Relaxed structures: P6/mmm NdGa2(10-11) on Fm-3m Fe3Al(110)

2 cells of NdGa2(10-11) on 2 of Fe3Al(110), with [1-210] along [1-10]; the film is strained by +1.9% and −3.9% in the plane and +0.9% along its normal. The learned potential PET-MAD placed the film on the substrate, for up to three pairs of terminations. DFT then relaxed up to 6 Å on each side of the interface, with the rest of the substrate held and the rest of the film rigid, and the same atoms of each slab alone.

The interface (12 Al, 36 Fe, 20 Ga and 10 Nd atoms), relaxed in r2SCAN+rVV10:
78
Lattice="4.0691 0 0 0 11.5092 0 0 0 38.4" pbc="T T F"
Al 2.035 0 6.854
Fe 0 1.439 6.854
Fe 2.035 2.877 6.854
Fe 0 4.316 6.854
Al 2.035 5.755 6.854
Fe 0 7.193 6.854
Fe 2.035 8.632 6.854
Fe 0 10.07 6.854
Fe 0 0 8.889
Fe 2.035 1.439 8.889
Al 0 2.877 8.889
Fe 2.035 4.316 8.889
Fe 0 5.755 8.889
Fe 2.035 7.193 8.889
Al 0 8.632 8.889
Fe 2.035 10.07 8.889
Al 2.035 0 10.924
Fe 0 1.439 10.924
Fe 2.035 2.877 10.924
Fe 0 4.316 10.924
Al 2.035 5.755 10.924
Fe 0 7.193 10.924
Fe 2.035 8.632 10.924
Fe 0 10.07 10.924
Fe 4.068 5.699 12.95
Al 4.068 8.641 12.949
Fe 4.068 0.046 12.958
Fe 2.034 1.481 12.985
Al 4.069 2.876 13.007
Fe 2.034 4.299 13.023
Fe 2.033 7.147 12.969
Fe 2.033 10.081 12.968
Fe 4.064 7.11 14.88
Fe 2.029 8.592 14.927
Fe 4.065 10.14 14.944
Al 2.03 0.026 14.999
Fe 4.065 1.448 15.1
Fe 2.029 2.89 15.122
Fe 4.064 4.315 15.068
Al 2.029 5.745 15.116
Al 4.063 8.591 16.735
Fe 4.059 5.907 17.012
Fe 2.027 9.894 16.956
Fe 2.027 1.331 17.081
Fe 4.059 11.412 17.13
Al 4.061 2.888 17.156
Fe 2.028 7.312 17.206
Fe 2.028 4.441 17.271
Ga 2.023 11.015 19.008
Ga 4.057 4.636 19.186
Ga 2.022 6.087 19.497
Nd 4.056 8.53 19.643
Nd 2.023 2.569 19.812
Ga 4.057 0.074 20.217
Ga 2.022 7.378 21.81
Ga 4.057 1.67 22.042
Nd 4.057 5.014 22.334
Nd 2.022 10.739 22.404
Ga 4.057 8.252 22.836
Ga 2.022 2.565 22.909
Ga 2.022 4.104 24.728
Ga 4.056 9.859 24.728
Nd 4.056 1.64 25.206
Nd 2.021 7.395 25.206
Ga 4.056 4.932 25.685
Ga 2.021 10.687 25.685
Ga 2.02 0.714 27.618
Ga 4.054 6.468 27.618
Nd 2.03 3.977 28.019
Nd 4.065 9.732 28.019
Ga 4.054 1.478 28.677
Ga 2.019 7.232 28.677
Ga 4.058 3.224 30.489
Ga 2.023 8.978 30.489
Nd 2.022 0.772 31.005
Nd 4.057 6.526 31.005
Ga 2.023 4.29 31.266
Ga 4.057 10.045 31.266

The strained slab of P6/mmm NdGa2(10-11) alone (20 Ga and 10 Nd atoms), relaxed in r2SCAN+rVV10:
30
Lattice="4.0691 0 0 0 11.5092 0 0 0 25.6" pbc="T T F"
Ga 4.047 4.682 6.842
Ga 2.013 10.437 6.842
Nd 2.013 2.475 7.202
Nd 4.047 8.229 7.202
Ga 2.013 5.746 7.637
Ga 4.047 11.501 7.636
Ga 4.047 1.672 9.478
Ga 2.013 7.428 9.477
Nd 4.047 4.982 10.02
Nd 2.012 10.737 10.02
Ga 2.013 2.462 10.482
Ga 4.047 8.216 10.482
Ga 2.013 4.069 12.322
Ga 4.047 9.824 12.322
Nd 4.047 1.605 12.8
Nd 2.013 7.36 12.8
Ga 4.047 4.897 13.279
Ga 2.012 10.652 13.279
Ga 2.011 0.678 15.212
Ga 4.045 6.433 15.212
Nd 2.022 3.942 15.613
Nd 4.056 9.697 15.613
Ga 4.045 1.443 16.271
Ga 2.011 7.197 16.271
Ga 4.049 3.188 18.083
Ga 2.014 8.943 18.083
Nd 2.013 0.737 18.599
Nd 4.048 6.491 18.599
Ga 2.014 4.255 18.859
Ga 4.048 10.01 18.859
